Relaxed structures: amorphous As19Se41Te35S5

A learned potential made each cell by melting and quenching, and DFT then relaxed it at 0 K.

A cell of the glass, with its volume free (As18S5Se40Te34), relaxed in r2SCAN+rVV10:
97
Lattice="14.4936 0 0 0 14.4936 0 0 0 14.4936" pbc="T T T"
Se 4.599 11.542 0.025
Te 2.422 14.201 0.039
Te 11.918 9.927 0.238
Te 4.43 3.585 0.444
Se 7.93 1.906 0.538
As 9.218 7.16 0.472
Te 4.091 7.67 0.874
Se 7.921 11.455 0.896
Se 10.288 5.02 1.018
As 13.35 0.341 1.103
Te 1.347 7.987 1.083
Te 0.599 11.876 1.412
Se 11.646 2.043 1.461
As 5.908 10.352 1.715
Se 7.204 6.768 1.802
Se 10.224 8.708 1.958
Se 13.839 4.48 2.086
S 5.178 0.747 2.6
Te 12.582 11.886 2.749
Se 1.885 2.088 2.882
Te 8.926 0.14 3.026
Se 4.76 4.406 3.03
Te 11.677 5.487 3.113
Te 0.93 6.211 3.15
As 7.52 8.434 3.506
Se 4.684 11.522 3.49
Te 7.249 3.944 3.801
Te 9.398 12.088 3.945
As 3.985 2.095 3.974
As 6.579 0.023 4.248
Se 5.361 7.822 4.398
Se 14.229 13.353 4.647
Te 10.775 3.026 4.737
Te 9.219 7.073 5.143
S 1.165 9.981 5.089
Te 0.566 2.606 5.242
Se 6.75 2.117 5.518
Se 3.406 13.772 5.517
Te 5.197 10.105 5.608
As 13.982 11.331 5.948
Se 13.395 5.637 5.99
Se 2.681 7.107 6.228
As 7.136 6.242 6.543
Te 10.532 12.651 6.483
Te 2.808 3.51 6.627
Te 12.676 8.003 6.596
Te 1.196 14.422 6.763
Te 10.055 0.898 6.885
Te 11.015 4.609 6.977
As 1.978 9.322 7.067
Te 8.241 10.024 7.397
Te 4.446 12.719 7.647
Se 8.205 4.415 7.749
Te 6.973 13.781 7.74
As 12.671 0.534 7.798
Se 13.637 2.621 7.948
Se 0.709 12.129 7.922
As 2.022 5.63 7.991
Se 6.869 8.058 8.215
Se 14.402 8.663 8.306
S 4.167 5.408 8.81
Se 10.352 9.713 8.867
Te 6.82 1.345 9.572
As 9.844 11.787 10
S 12.167 6.021 10.085
Te 4.458 9.902 10.082
Se 12.25 0.169 10.16
Se 12.22 12.314 10.151
Se 1.437 0.641 10.292
As 8.041 4.315 10.366
Se 10.135 3.079 10.461
Se 3.948 3.928 10.53
Se 3.68 0.176 10.554
Te 1.457 3.344 10.67
As 13.496 7.426 11.282
Se 8.156 0.197 11.418
Te 2.852 11.732 11.379
Se 1.132 6.173 11.548
Se 8.628 6.211 11.48
As 11.191 4.847 11.787
Se 6.004 8.991 11.91
S 9.241 10.919 12.015
Se 6.735 12.877 12.003
Se 13.111 3.259 12.191
Te 10.755 9.071 12.367
Te 1.436 9.58 12.597
Te 4.784 6.916 12.789
Te 4.258 1.122 12.994
As 0.007 4.88 13.344
Se 14.271 11.352 13.483
Se 12.394 13.944 13.542
Se 12.903 6.699 13.561
Te 6.898 4.145 13.887
As 10.099 1.785 14.02
Se 10.106 13.87 14.017
Se 0.467 1.369 14.057
As 6.422 13.159 14.405

A cell of the glass, with its volume free (As20S5Se42Te36), relaxed in r2SCAN+rVV10:
103
Lattice="14.8112 0 0 0 14.8112 0 0 0 14.8112" pbc="T T T"
Te 8.999 2.741 0.16
Se 11.469 4.55 0.245
As 12.168 6.782 0.325
Se 11.372 10.178 0.324
Se 4.687 9.468 0.449
As 4.819 7.037 0.691
Te 4.996 12.751 0.73
S 7.097 7.213 0.782
Te 1.461 7.18 1.093
Te 2.232 9.975 1.168
Se 7.27 0.866 1.283
Se 10.855 0.996 1.332
Te 8.097 11.295 1.285
Te 14.207 1.344 1.532
Te 5.01 1.929 1.473
Te 1.122 13.952 1.748
Se 14.126 10.233 2.327
Te 1.103 3.5 2.377
S 11.928 7.475 2.494
Se 8.263 3.591 2.62
Se 9.124 5.728 2.948
Se 4.466 7.193 3.098
Se 9.568 12.782 3.057
Te 13.688 12.708 3.156
Se 4.43 12.789 3.16
As 11.491 5.474 3.478
Te 10.7 2.005 3.677
Te 4.484 4.72 3.722
Te 6.573 10.616 3.764
Te 2.813 10.482 3.892
Te 13.248 0.947 4.41
Te 0.371 9.025 4.359
Te 10.736 11.022 4.376
Se 3.301 1.646 4.712
Te 8.645 9.19 4.768
Te 0.271 4.07 4.933
Se 6.804 0.934 5.194
Se 6.258 4.88 5.538
Se 0.849 13.101 5.491
Se 10.814 6.592 5.557
As 4.669 0.298 6.138
As 1.336 1.864 6.125
S 2.017 7.002 6.197
Se 12.738 7.574 6.482
As 7.625 13.853 6.496
As 4.197 7.471 6.632
Se 9.998 14.419 6.551
Te 14.426 11.193 6.694
Te 9.26 3.009 6.887
As 3.597 11.859 6.97
Se 12.725 1.119 7.185
Se 4.76 5.174 7.337
S 2.185 13.595 7.309
As 11.863 3.339 7.392
Se 6.811 10.994 7.529
Se 2.144 10.105 7.947
S 14.628 4.88 8.116
Se 8.933 5.269 8.107
Se 2.198 2.582 8.272
Te 4.657 1.752 8.401
As 1.536 6.37 8.37
As 11.562 11.959 8.52
Se 13.709 13.017 8.456
As 12.994 6.426 8.589
Se 9.605 8.619 8.7
Se 5.186 12.23 8.735
As 9.769 0.45 8.846
Se 3.931 8.565 8.791
Te 7.024 8.743 8.836
Se 7.381 14.671 8.776
Se 14.711 8.052 9.091
Se 11.561 3.402 9.839
Se 12.357 10.329 10.15
Se 10.546 13.339 10.196
Te 5.595 5.798 10.32
Te 8.035 4.487 10.398
Te 1.899 12.439 10.573
As 13.632 2.552 10.731
As 10.161 9.596 10.818
Te 1.849 4.808 11.165
As 13.542 13.886 11.81
Te 2.325 8.374 11.94
Se 1.084 14.427 11.986
Te 9.087 1.04 12.076
Se 11.179 7.762 12.051
Te 6.356 1.121 12.22
Te 14.123 4.712 12.2
As 7.86 12.186 12.168
Te 3.328 10.913 12.384
Se 5.745 13.378 12.364
Se 5.838 7.244 12.494
Se 12.734 1.241 12.564
As 11.227 11.666 13.283
Se 7.465 10.255 13.416
Te 3.348 4.339 13.459
As 7.735 6.271 13.627
Te 0.149 7.971 13.614
Se 6.874 4.01 13.752
Se 13.185 12.839 13.98
Te 9.252 13.455 14.14
As 10.251 8.173 14.222
Se 1.793 2.555 14.25
Te 3.439 0.327 14.587

A cell of the glass, with its volume free (As18S5Se40Te34), relaxed in r2SCAN+rVV10:
97
Lattice="14.5007 0 0 0 14.5007 0 0 0 14.5007" pbc="T T T"
S 8.587 11.606 0.129
As 3.321 9.673 0.254
As 4.165 0.216 0.365
Se 0.886 0.54 0.444
Te 9.002 7.459 0.489
As 13.031 1.179 0.605
Se 8.222 2.644 0.636
As 9.994 13.344 0.717
As 6.474 12.068 0.759
Se 11.429 4.85 0.863
Se 6.474 6.326 0.962
Te 13.407 3.574 1.727
Te 12.171 10.634 1.773
Te 0.322 11.492 1.934
As 9.46 4.128 2.183
Se 3.933 8.597 2.304
Se 3.309 12.121 2.345
Se 9.112 9.031 2.481
Te 5.111 1.43 2.613
Se 4.633 5.202 2.819
Te 14.37 7.436 2.77
Se 3.279 3.241 2.902
Se 10.264 12.752 3.038
Se 10.304 2.295 3.376
Se 8.243 14.163 3.369
Se 13.817 0.192 3.674
As 2.724 10.17 3.748
Te 6.454 12.461 4.047
Te 1.053 5.397 4.225
As 6.523 4.721 4.33
Se 7.028 6.983 4.258
Te 10.021 7.472 4.365
As 14.07 12.337 4.376
Te 3.268 14.036 4.371
Te 12.638 8.771 4.474
Se 1.137 1.269 4.576
Se 4.542 9.671 5.322
Se 7.227 1.591 5.726
Se 1.527 12.377 5.694
Te 9.534 2.917 5.942
Te 8.515 9.92 5.917
Te 12.552 4.634 6.156
Se 5.105 4.654 6.321
Te 1.796 7.21 6.305
As 10.535 13.168 6.361
Te 7.044 12.221 6.763
Se 10.717 10.81 6.882
Te 12.588 1.725 6.957
Te 4.065 0.851 7.105
Se 12.715 13.437 7.223
Se 10.902 6.301 7.301
As 5.984 2.662 7.433
Te 2.159 3.175 7.372
Te 4.121 10.756 7.621
Se 12.374 7.989 8.002
Te 0.559 5.57 8.222
Se 9.155 13.899 8.278
Se 14.358 10.687 8.423
Se 7.479 6.123 8.567
As 5.164 6.801 8.626
Te 0.312 1.622 8.688
Se 9.187 3.214 8.78
Te 2.012 9.326 8.769
Te 10.556 1.239 9.514
Se 8.965 9.241 9.503
Se 2.52 13.582 9.747
Se 4.32 4.901 9.907
Se 12.606 4.129 10.231
Se 2.302 6.002 10.241
Se 6.322 12.874 10.187
As 11.897 8.134 10.454
Se 5.568 8.398 10.452
As 7.781 7.442 10.592
Te 6.708 0.861 10.681
As 13.602 11.314 10.729
S 13.637 13.609 10.761
Te 10.923 5.813 11.227
Te 4.11 12.124 11.244
Se 14.209 8.053 11.273
Te 8.893 10.669 11.628
Se 9.009 0.795 11.692
Se 1.099 2.61 11.763
As 1.173 13.688 11.764
Se 1.005 11.23 12.166
As 13.556 3.743 12.424
Se 12.223 1.784 12.927
Te 7.882 3.897 12.991
Te 10.503 8.893 13.044
Te 3.272 7.557 13.115
S 3.917 1.967 13.502
S 6.054 5.477 13.514
Te 5.681 10.133 13.619
Te 13.747 7.94 13.811
Se 6.316 14.128 13.994
As 1.804 2.631 14.093
Te 1.304 6.139 14.357
S 11.775 12.277 14.391

A cell of the glass, with its volume free (As20S5Se42Te36), relaxed in r2SCAN+rVV10:
103
Lattice="14.7855 0 0 0 14.7855 0 0 0 14.7855" pbc="T T T"
Se 1.145 10.207 0.123
Te 9.092 10.599 0.161
As 8.533 6.874 0.348
Te 13.011 4.488 0.443
Se 10.711 7.937 0.617
Se 10.999 14.009 1.108
Te 3.831 13.444 1.17
Te 6.805 2.696 1.275
As 13.933 10.753 1.415
Te 10.267 1.549 1.535
Te 3.113 10.834 1.707
Se 14.643 13.042 1.665
Se 13.596 6.482 1.947
Se 1.54 2.961 1.995
Te 13.714 2.446 2.115
Te 6.731 9.334 2.423
Te 4.736 7.398 2.614
S 7.802 13.571 2.579
As 11.483 7.263 2.836
Se 8.115 0.881 3.091
Te 4.805 3.522 3.078
Se 10.349 5.172 3.183
As 12.969 13.887 3.237
Te 11.379 11.763 3.287
Se 14.707 9.575 3.427
Te 2.686 14.677 3.388
Te 1.834 5.079 3.903
Se 4.729 1.198 4.176
S 8.147 8.491 4.191
Se 4.175 11.304 4.646
Te 8.058 12.411 4.737
Te 12.704 10.003 5.033
Se 14.634 13.41 5.028
Se 8.038 3.637 5.189
As 9.361 5.641 5.358
Se 10.903 0.762 5.481
Te 5.061 6.924 5.479
Te 0.195 3.514 5.603
Te 2.052 7.495 5.673
Te 5.618 13.092 5.746
As 6.612 9.169 5.764
Se 14.171 7.19 6.128
As 2.416 11.063 6.397
Se 1.674 1.643 6.471
As 10.827 13.332 6.487
S 11.136 4.97 6.646
Te 12.599 1.763 7.139
As 8.663 2.624 7.319
As 9.739 8.4 7.331
Te 13.535 13.67 7.352
Se 6.665 1.364 7.51
Se 2.51 13.213 7.459
S 7.51 8.437 7.735
Te 5.131 3.545 7.805
Te 14.172 10.723 7.832
As 2.326 6.119 7.979
S 3.803 10.21 8.035
Se 10.406 10.629 8.102
Se 4.597 6.586 8.373
As 8.271 11.815 8.402
As 13.841 7.298 8.517
Se 9.551 13.884 8.474
Te 2.846 2.302 8.658
Se 8.104 4.547 8.744
As 10.498 5.03 8.843
Se 13.772 4.845 8.934
Se 5.585 13.412 9.03
Se 10.32 7.396 9.411
Se 1.229 7.749 9.369
As 3.592 12.023 9.381
Se 0.579 11.066 10.185
Se 10.723 1.929 10.409
As 0.394 13.431 10.429
Se 12.714 13.601 10.393
As 12.991 1.21 10.761
Se 8.12 11.55 10.842
Te 5.553 9.867 10.924
Se 7.508 0.63 10.994
As 6.411 13.299 11.275
Te 14.192 4.807 11.436
Se 4.642 2.894 11.49
Te 11.581 10.046 11.486
Se 3.279 4.774 11.664
Se 3.274 8.739 11.711
Se 6.906 6.647 11.758
Te 13.756 8.638 12.41
Se 12.466 6.368 12.456
Se 0.921 13.244 12.749
As 10.585 2.268 12.81
As 7.455 4.468 12.758
Te 1.255 0.955 13.22
Se 12.654 1.02 13.166
Te 4.231 6.889 13.242
Se 8.069 8.343 13.231
Te 8.432 0.824 13.406
Te 4.023 1.232 13.413
Te 11.073 11.903 13.437
Te 5.109 10.628 13.654
Se 9.51 5.051 13.859
Se 7.033 12.147 14.312
Te 2.139 3.973 14.46
Te 1.62 6.737 14.546
Se 6.004 4.851 14.652

A cell of the glass, with its volume free (As18S5Se40Te34), relaxed in r2SCAN+rVV10:
97
Lattice="14.5227 0 0 0 14.5227 0 0 0 14.5227" pbc="T T T"
As 13.252 8.797 0.15
Te 13.223 12.865 0.235
Se 0.822 7.544 0.401
Se 7.577 0.164 0.522
Se 5.191 8.325 1.036
Te 2.444 14.215 0.967
Te 6.123 12.641 1.426
As 9.265 6.467 1.526
Te 1.418 4.555 1.624
Se 11.656 5.973 1.574
Te 3.797 10.374 1.605
Te 10.962 2.217 1.817
Te 5.341 2.679 2.15
S 12.578 9.403 2.244
Te 9.963 14.174 2.324
Te 0.103 14.032 2.405
Se 7.017 8.543 2.453
Se 6.33 4.865 2.877
Se 1.175 9.963 3.135
Te 2.814 2.821 3.333
As 12.118 7.492 3.427
Te 7.595 11.506 3.526
Te 0.48 6.239 3.632
S 11.837 13.267 3.734
S 10.072 8.69 3.917
As 3.301 9.823 4.209
Se 3.722 7.463 4.336
Te 3.82 13.659 4.335
Te 13.748 3.853 4.499
S 9.382 5.18 4.674
Se 8.072 13.678 4.863
Te 6.187 7.866 5.005
Te 13.941 10.184 5.058
As 7.182 4.68 5.183
Se 7.609 2.256 5.272
Se 1.544 14.429 5.281
As 11.128 14.372 5.55
Se 9.294 7.833 5.807
Te 4.112 3.519 5.953
Se 13.196 1.095 6.056
As 10.457 3.729 6.21
Te 4.597 12.29 6.61
Te 12.639 5.176 6.71
Se 1.036 10.976 6.816
Se 8.862 9.947 7.008
Se 11.462 12.682 7.24
Te 6.972 13.59 7.259
Te 2.598 1.191 7.352
As 2.203 8.965 7.545
As 7.49 2.026 7.649
Se 5.868 7.508 7.915
Se 0.947 3.175 8.064
Te 12.07 2.028 8.257
Se 5.359 2.985 8.261
Te 8.975 4.523 8.337
Se 0.39 7.625 8.471
As 13.121 9.208 8.48
Se 2.528 4.816 8.602
Se 0.959 14.087 8.726
As 7.678 8.793 8.788
Te 10.446 14.282 8.918
Te 11.399 7.283 9.264
Se 2.941 10.377 9.348
Se 6.7 10.892 9.502
Te 5.01 14.354 10.141
Te 6.021 5.39 10.315
Te 10.244 3.295 10.537
Se 13.99 10.163 10.495
Se 4.051 8.724 10.603
As 1.595 0.448 10.865
Te 1.651 4.179 11.021
Se 12.417 11.841 10.977
Te 6.944 1.487 11.236
As 13.192 4.257 11.186
Se 9.396 9.444 11.249
Se 13.801 0.937 11.446
Te 12.417 6.711 11.745
As 7.25 10.621 11.827
S 8.004 12.742 11.838
Se 1.816 12.791 11.884
Se 5.757 3.475 12.177
Se 6.486 7.077 12.201
Te 4.3 12.97 12.467
As 8.857 6.652 12.576
As 1.409 7.578 12.559
Se 2.817 5.616 12.743
Se 3.193 9.198 12.744
Te 11.043 10.647 12.768
Se 10.672 14.438 12.901
Se 13.508 3.968 13.532
Te 9.92 2.237 13.717
As 14.051 1.562 13.766
As 8.968 12.984 13.901
Se 1.953 1.781 14.003
Se 0.071 10.801 14.246
Se 9.193 8.247 14.342
Se 8.52 4.912 14.362

A cell of the glass, with its volume free (As20S5Se42Te36), relaxed in r2SCAN+rVV10:
103
Lattice="14.8348 0 0 0 14.8348 0 0 0 14.8348" pbc="T T T"
Se 7.591 8.531 0.181
As 12.067 7.903 0.274
Te 14.115 1.743 0.533
As 8.879 5.105 0.535
Te 10.274 12.815 0.542
Se 3.303 0.4 0.882
Te 0.309 5.723 0.929
Se 13.296 9.804 1.238
Se 3.927 10.691 1.434
Te 11.217 4.194 1.538
Te 2.41 7.53 1.458
Te 10.347 0.446 1.69
As 3.478 4.12 1.908
Te 6.411 11.568 1.925
Se 6.466 14.05 2.291
Se 12.837 0.434 2.362
Te 1.994 13.673 2.424
Se 5.488 2.986 2.53
Se 9.814 11.293 2.517
Se 9.294 7.529 3.147
As 11.908 10.16 3.184
Se 1.96 2.828 3.334
Se 3.556 6.116 3.295
Te 6.861 6.678 3.299
Te 0.02 4.602 3.44
Se 13.405 11.977 3.712
Se 10.257 3.946 3.853
Se 12.477 6.882 4.001
Se 6.018 11.235 4.516
Se 0.716 8.041 4.569
As 4.658 9.246 4.608
Se 7.653 2.19 4.738
Te 3.449 13.971 4.772
As 10.326 6.173 4.858
Te 13.53 1.657 4.958
Te 5.11 2.234 5.046
Te 1.318 10.418 5.203
Se 8.537 13.528 5.242
Se 11.568 0.119 5.542
Se 6.297 7.724 5.572
Se 9.396 10.078 5.73
As 13.728 7.353 6.045
Te 12.573 12.662 6.033
Se 1.183 14.136 5.954
As 8.088 0.708 6.634
Se 3.421 9.882 6.585
Te 0.621 4.431 6.902
Se 13.033 9.537 6.881
Te 4.868 5.348 7.136
As 9.177 12.07 7.077
S 5.965 0.571 7.214
As 10.753 8.689 7.211
Te 11.22 3.986 7.427
Te 14.323 2.067 7.671
Te 8.399 4.465 7.667
Te 6.704 11.468 7.925
As 1.617 13.096 8.161
Se 2.854 0.247 8.663
Te 4.82 7.527 8.947
Te 7.83 8.524 9.134
Te 3.875 3.737 9.173
Se 14.415 13.87 9.178
Se 10.433 0.742 9.301
Se 10.261 9.678 9.317
Te 1.535 5.297 9.463
Te 6.678 13.75 9.538
Te 13.117 6.685 9.593
As 13.355 11.724 9.72
Se 12.084 4.332 9.789
Te 8.498 5.944 9.975
Te 9.846 13.36 10.543
As 9.43 2.422 10.761
Se 0.407 10.622 10.766
Te 3.737 14.64 11.012
As 5.241 6.047 11.118
As 1.215 2.472 11.21
S 7.533 1.397 11.395
Se 12.103 8.098 11.428
Se 12.15 12.566 11.638
As 12.768 1.319 11.661
Te 6.352 11.974 11.829
S 5.904 8.002 12.119
Se 8.645 11.089 12.181
Se 1.504 0.295 12.28
Te 2.793 6.09 12.293
Se 14.093 3.201 12.418
Se 10.762 1.986 12.776
Te 6.592 3.259 12.808
Te 2.91 3.428 12.958
As 8.915 8.048 13.072
As 14.749 10.641 13.149
Se 13.577 7.375 13.256
S 9.853 5.928 13.513
Se 1.774 9.141 13.583
Te 13.378 14.506 13.662
Se 10.697 9.479 13.94
As 3.299 11.075 13.932
Se 1.317 12.458 14.067
S 4.261 14.046 14.134
As 5.434 7.616 14.329
Te 6.75 13.575 14.388
Se 8.322 2.842 14.665
Se 5.784 5.316 14.775
